Relaxed structures from a DFT study of AlF2I adsorbed on Al-terminated Al3Ta(110)

They can include metastable forms and reference structures, such as a clean host or a free molecule. Learned potentials proposed many of the starting structures, and made any amorphous part.

A slab (Al67F2ITa18), relaxed in rev-vdW-DF2 with the first 48 atoms held:
88
Lattice="10.8783 0 0 -2.7196 12.8247 0 0 0 25" pbc="T T F"
Al 1.36 2.138 6
Al 4.079 2.138 6
Al 6.799 2.138 6
Al 9.518 2.138 6
Al -1.36 6.412 6
Al 1.36 6.412 6
Al 4.079 6.412 6
Al 6.799 6.412 6
Al -1.36 10.687 6
Al 1.36 10.687 6
Al 4.079 10.687 6
Al 6.799 10.687 6
Al 0 0 7.36
Ta 2.72 0 7.36
Al 5.439 0 7.36
Ta 8.159 0 7.36
Ta 0 4.275 7.36
Al 2.72 4.275 7.36
Ta 5.439 4.275 7.36
Al 8.159 4.275 7.36
Al 0 8.55 7.36
Ta 2.72 8.55 7.36
Al 5.439 8.55 7.36
Ta 8.159 8.55 7.36
Al 1.36 2.138 8.72
Al 4.079 2.138 8.72
Al 6.799 2.138 8.72
Al 9.518 2.138 8.72
Al -1.36 6.412 8.72
Al 1.36 6.412 8.72
Al 4.079 6.412 8.72
Al 6.799 6.412 8.72
Al -1.36 10.687 8.72
Al 1.36 10.687 8.72
Al 4.079 10.687 8.72
Al 6.799 10.687 8.72
Ta 0 0 10.079
Al 2.72 0 10.079
Ta 5.439 0 10.079
Al 8.159 0 10.079
Al 0 4.275 10.079
Ta 2.72 4.275 10.079
Al 5.439 4.275 10.079
Ta 8.159 4.275 10.079
Ta 0 8.55 10.079
Al 2.72 8.55 10.079
Ta 5.439 8.55 10.079
Al 8.159 8.55 10.079
Al 1.36 2.134 11.415
Al 4.079 2.133 11.413
Al 6.8 2.14 11.416
Al 9.516 2.14 11.421
Al -1.361 6.414 11.418
Al 1.358 6.408 11.398
Al 4.08 6.408 11.397
Al 6.801 6.414 11.419
Al -1.358 10.688 11.402
Al 1.36 10.692 11.415
Al 4.08 10.691 11.417
Al 6.797 10.688 11.4
Ta 2.721 0 12.791
Ta 8.158 0.002 12.794
Ta 0.004 4.286 12.792
Ta 5.435 4.282 12.792
Ta 8.158 8.546 12.805
Ta 2.72 8.552 12.776
Al 0 0.001 13.032
Al 5.439 0.002 13.012
Al 2.719 4.256 12.987
Al 8.159 4.316 13.047
Al 0.013 8.538 12.97
Al 5.426 8.537 12.969
Al 1.398 6.4 14.018
Al 4.042 6.398 14.017
Al -1.339 10.698 14.041
Al 6.78 10.697 14.036
Al 1.355 2.142 14.057
Al 4.081 2.141 14.052
Al 6.801 2.146 14.053
Al 9.52 2.146 14.059
Al -1.271 6.394 14.113
Al 6.709 6.394 14.115
Al 1.366 10.686 14.055
Al 4.072 10.685 14.056
Al 8.162 8.283 15.489
F -1.429 7.044 15.911
F 6.867 7.055 15.913
I 8.192 10.149 17.258

A slab (Al67F2ITa18), relaxed in rev-vdW-DF2 with the first 48 atoms held:
88
Lattice="10.8783 0 0 -2.7196 12.8247 0 0 0 25" pbc="T T F"
Al 1.36 2.138 6
Al 4.079 2.138 6
Al 6.799 2.138 6
Al 9.518 2.138 6
Al -1.36 6.412 6
Al 1.36 6.412 6
Al 4.079 6.412 6
Al 6.799 6.412 6
Al -1.36 10.687 6
Al 1.36 10.687 6
Al 4.079 10.687 6
Al 6.799 10.687 6
Al 0 0 7.36
Ta 2.72 0 7.36
Al 5.439 0 7.36
Ta 8.159 0 7.36
Ta 0 4.275 7.36
Al 2.72 4.275 7.36
Ta 5.439 4.275 7.36
Al 8.159 4.275 7.36
Al 0 8.55 7.36
Ta 2.72 8.55 7.36
Al 5.439 8.55 7.36
Ta 8.159 8.55 7.36
Al 1.36 2.138 8.72
Al 4.079 2.138 8.72
Al 6.799 2.138 8.72
Al 9.518 2.138 8.72
Al -1.36 6.412 8.72
Al 1.36 6.412 8.72
Al 4.079 6.412 8.72
Al 6.799 6.412 8.72
Al -1.36 10.687 8.72
Al 1.36 10.687 8.72
Al 4.079 10.687 8.72
Al 6.799 10.687 8.72
Ta 0 0 10.079
Al 2.72 0 10.079
Ta 5.439 0 10.079
Al 8.159 0 10.079
Al 0 4.275 10.079
Ta 2.72 4.275 10.079
Al 5.439 4.275 10.079
Ta 8.159 4.275 10.079
Ta 0 8.55 10.079
Al 2.72 8.55 10.079
Ta 5.439 8.55 10.079
Al 8.159 8.55 10.079
Al 1.357 2.142 11.402
Al 4.077 2.141 11.411
Al 6.799 2.138 11.387
Al 9.517 2.138 11.436
Al -1.359 6.409 11.418
Al 1.362 6.41 11.414
Al 4.081 6.415 11.413
Al 6.8 6.417 11.42
Al -1.364 10.683 11.403
Al 1.357 10.683 11.409
Al 4.08 10.686 11.389
Al 6.798 10.688 11.435
Ta 2.712 -0.001 12.773
Ta 8.141 0 12.793
Ta 0.006 4.262 12.802
Ta 5.442 4.275 12.79
Ta 2.722 8.549 12.79
Ta 8.165 8.565 12.803
Al 5.412 -0.001 12.957
Al 10.873 0.001 12.964
Al 2.728 4.28 13.002
Al 8.165 4.258 13.046
Al 0.007 8.542 13.003
Al 5.446 8.571 13.045
Al 1.395 2.144 14.025
Al 6.757 2.13 13.997
Al -1.323 10.683 14.025
Al 4.037 10.694 14.001
Al 4.074 2.13 14.053
Al -1.36 6.413 14.059
Al 1.358 6.404 14.053
Al 4.085 6.416 14.052
Al 6.805 6.417 14.059
Al 1.355 10.693 14.051
Al 9.568 2.152 14.158
Al 6.848 10.675 14.156
Al 5.634 12.822 15.501
F 9.42 1.419 15.939
F 6.712 11.405 15.934
I 3.764 12.782 17.239

A slab (Al67F2ITa18), relaxed in rev-vdW-DF2 with the first 48 atoms held:
88
Lattice="10.8783 0 0 -2.7196 12.8247 0 0 0 25" pbc="T T F"
Al 1.36 2.138 6
Al 4.079 2.138 6
Al 6.799 2.138 6
Al 9.518 2.138 6
Al -1.36 6.412 6
Al 1.36 6.412 6
Al 4.079 6.412 6
Al 6.799 6.412 6
Al -1.36 10.687 6
Al 1.36 10.687 6
Al 4.079 10.687 6
Al 6.799 10.687 6
Al 0 0 7.36
Ta 2.72 0 7.36
Al 5.439 0 7.36
Ta 8.159 0 7.36
Ta 0 4.275 7.36
Al 2.72 4.275 7.36
Ta 5.439 4.275 7.36
Al 8.159 4.275 7.36
Al 0 8.55 7.36
Ta 2.72 8.55 7.36
Al 5.439 8.55 7.36
Ta 8.159 8.55 7.36
Al 1.36 2.138 8.72
Al 4.079 2.138 8.72
Al 6.799 2.138 8.72
Al 9.518 2.138 8.72
Al -1.36 6.412 8.72
Al 1.36 6.412 8.72
Al 4.079 6.412 8.72
Al 6.799 6.412 8.72
Al -1.36 10.687 8.72
Al 1.36 10.687 8.72
Al 4.079 10.687 8.72
Al 6.799 10.687 8.72
Ta 0 0 10.079
Al 2.72 0 10.079
Ta 5.439 0 10.079
Al 8.159 0 10.079
Al 0 4.275 10.079
Ta 2.72 4.275 10.079
Al 5.439 4.275 10.079
Ta 8.159 4.275 10.079
Ta 0 8.55 10.079
Al 2.72 8.55 10.079
Ta 5.439 8.55 10.079
Al 8.159 8.55 10.079
Al 1.359 2.142 11.415
Al 4.08 2.142 11.417
Al 6.796 2.138 11.4
Al 9.52 2.138 11.403
Al -1.36 6.409 11.415
Al 1.359 6.408 11.413
Al 4.08 6.415 11.416
Al 6.796 6.415 11.421
Al -1.362 10.683 11.398
Al 1.36 10.683 11.396
Al 4.081 10.688 11.418
Al 6.797 10.69 11.417
Ta 2.718 0.003 12.776
Ta 0 4.275 12.791
Ta 5.437 4.277 12.794
Ta 2.714 8.557 12.792
Ta 8.161 8.561 12.792
Ta 5.437 12.821 12.805
Al 2.719 4.277 13.012
Al 8.158 4.276 13.032
Al -0.002 8.531 12.987
Al 5.438 8.59 13.046
Al -2.708 12.814 12.971
Al 2.705 12.812 12.968
Al 6.778 2.147 14.036
Al 9.537 2.148 14.042
Al -1.324 10.675 14.018
Al 1.32 10.673 14.017
Al 1.365 2.136 14.055
Al 4.07 2.135 14.056
Al 1.36 6.416 14.052
Al 4.08 6.421 14.053
Al 6.799 6.422 14.059
Al 9.513 6.417 14.057
Al 3.986 10.668 14.115
Al 6.884 10.669 14.112
Al 5.436 12.554 15.488
F 4.139 11.33 15.913
F 6.723 11.316 15.911
I 8.192 1.597 17.256

A slab (Al67F2ITa18), relaxed in rev-vdW-DF2 with the first 48 atoms held:
88
Lattice="10.8783 0 0 -2.7196 12.8247 0 0 0 25" pbc="T T F"
Al 1.36 2.138 6
Al 4.079 2.138 6
Al 6.799 2.138 6
Al 9.518 2.138 6
Al -1.36 6.412 6
Al 1.36 6.412 6
Al 4.079 6.412 6
Al 6.799 6.412 6
Al -1.36 10.687 6
Al 1.36 10.687 6
Al 4.079 10.687 6
Al 6.799 10.687 6
Al 0 0 7.36
Ta 2.72 0 7.36
Al 5.439 0 7.36
Ta 8.159 0 7.36
Ta 0 4.275 7.36
Al 2.72 4.275 7.36
Ta 5.439 4.275 7.36
Al 8.159 4.275 7.36
Al 0 8.55 7.36
Ta 2.72 8.55 7.36
Al 5.439 8.55 7.36
Ta 8.159 8.55 7.36
Al 1.36 2.138 8.72
Al 4.079 2.138 8.72
Al 6.799 2.138 8.72
Al 9.518 2.138 8.72
Al -1.36 6.412 8.72
Al 1.36 6.412 8.72
Al 4.079 6.412 8.72
Al 6.799 6.412 8.72
Al -1.36 10.687 8.72
Al 1.36 10.687 8.72
Al 4.079 10.687 8.72
Al 6.799 10.687 8.72
Ta 0 0 10.079
Al 2.72 0 10.079
Ta 5.439 0 10.079
Al 8.159 0 10.079
Al 0 4.275 10.079
Ta 2.72 4.275 10.079
Al 5.439 4.275 10.079
Ta 8.159 4.275 10.079
Ta 0 8.55 10.079
Al 2.72 8.55 10.079
Ta 5.439 8.55 10.079
Al 8.159 8.55 10.079
Al 1.361 2.133 11.397
Al 4.081 2.139 11.419
Al 6.798 2.139 11.418
Al 9.517 2.133 11.398
Al -1.36 6.417 11.415
Al 1.361 6.417 11.417
Al 4.077 6.413 11.4
Al 6.801 6.413 11.402
Al -1.36 10.683 11.413
Al 1.361 10.689 11.416
Al 4.077 10.69 11.421
Al 6.799 10.684 11.415
Ta 2.716 0.007 12.792
Ta 8.162 0.011 12.793
Ta 0.001 4.278 12.776
Ta 5.439 4.271 12.805
Ta 8.16 8.55 12.791
Ta 2.719 8.552 12.794
Al 5.44 0.041 13.047
Al 2.707 4.262 12.969
Al 8.172 4.264 12.97
Al 0 8.552 13.012
Al 5.439 8.551 13.032
Al 8.158 12.806 12.987
Al 1.322 2.123 14.017
Al 9.557 2.126 14.018
Al 4.061 6.422 14.037
Al 6.819 6.424 14.041
Al 3.99 2.119 14.115
Al 6.888 2.12 14.114
Al -1.353 6.411 14.055
Al 1.352 6.41 14.056
Al -1.358 10.691 14.052
Al 1.362 10.696 14.053
Al 4.081 10.696 14.059
Al 6.795 10.692 14.057
Al 5.441 4.009 15.487
F 4.148 2.779 15.913
F 6.73 2.774 15.912
I 5.46 5.878 17.254

A slab (Al67F2ITa18), relaxed in rev-vdW-DF2 with the first 48 atoms held:
88
Lattice="10.8783 0 0 -2.7196 12.8247 0 0 0 25" pbc="T T F"
Al 1.36 2.138 6
Al 4.079 2.138 6
Al 6.799 2.138 6
Al 9.518 2.138 6
Al -1.36 6.412 6
Al 1.36 6.412 6
Al 4.079 6.412 6
Al 6.799 6.412 6
Al -1.36 10.687 6
Al 1.36 10.687 6
Al 4.079 10.687 6
Al 6.799 10.687 6
Al 0 0 7.36
Ta 2.72 0 7.36
Al 5.439 0 7.36
Ta 8.159 0 7.36
Ta 0 4.275 7.36
Al 2.72 4.275 7.36
Ta 5.439 4.275 7.36
Al 8.159 4.275 7.36
Al 0 8.55 7.36
Ta 2.72 8.55 7.36
Al 5.439 8.55 7.36
Ta 8.159 8.55 7.36
Al 1.36 2.138 8.72
Al 4.079 2.138 8.72
Al 6.799 2.138 8.72
Al 9.518 2.138 8.72
Al -1.36 6.412 8.72
Al 1.36 6.412 8.72
Al 4.079 6.412 8.72
Al 6.799 6.412 8.72
Al -1.36 10.687 8.72
Al 1.36 10.687 8.72
Al 4.079 10.687 8.72
Al 6.799 10.687 8.72
Ta 0 0 10.079
Al 2.72 0 10.079
Ta 5.439 0 10.079
Al 8.159 0 10.079
Al 0 4.275 10.079
Ta 2.72 4.275 10.079
Al 5.439 4.275 10.079
Ta 8.159 4.275 10.079
Ta 0 8.55 10.079
Al 2.72 8.55 10.079
Ta 5.439 8.55 10.079
Al 8.159 8.55 10.079
Al 1.36 2.138 11.388
Al 4.078 2.138 11.436
Al 6.796 2.142 11.402
Al 9.517 2.141 11.411
Al -1.358 6.414 11.413
Al 1.361 6.416 11.42
Al 4.08 6.409 11.419
Al 6.801 6.41 11.414
Al -1.359 10.687 11.388
Al 1.359 10.688 11.435
Al 4.076 10.683 11.403
Al 6.796 10.683 11.409
Ta 2.702 0 12.794
Ta 8.152 -0.001 12.774
Ta 0.003 4.275 12.791
Ta 5.445 4.262 12.802
Ta 8.16 8.549 12.79
Ta 2.725 8.564 12.803
Al 5.435 0.001 12.963
Al 10.851 0 12.957
Al 2.725 4.257 13.048
Al 8.167 4.28 13.001
Al 5.446 8.542 13.003
Al 0.007 8.571 13.044
Al 1.317 2.13 13.998
Al 6.833 2.144 14.026
Al -1.404 10.693 13.999
Al 4.115 10.683 14.025
Al 9.513 2.13 14.053
Al -1.355 6.416 14.053
Al 1.366 6.417 14.059
Al 4.079 6.413 14.059
Al 6.797 6.404 14.053
Al 6.793 10.693 14.051
Al 4.129 2.154 14.158
Al 1.408 10.675 14.156
Al 2.913 0.002 15.501
F 3.985 1.421 15.937
F 1.261 11.405 15.936
I -1.676 12.82 17.24
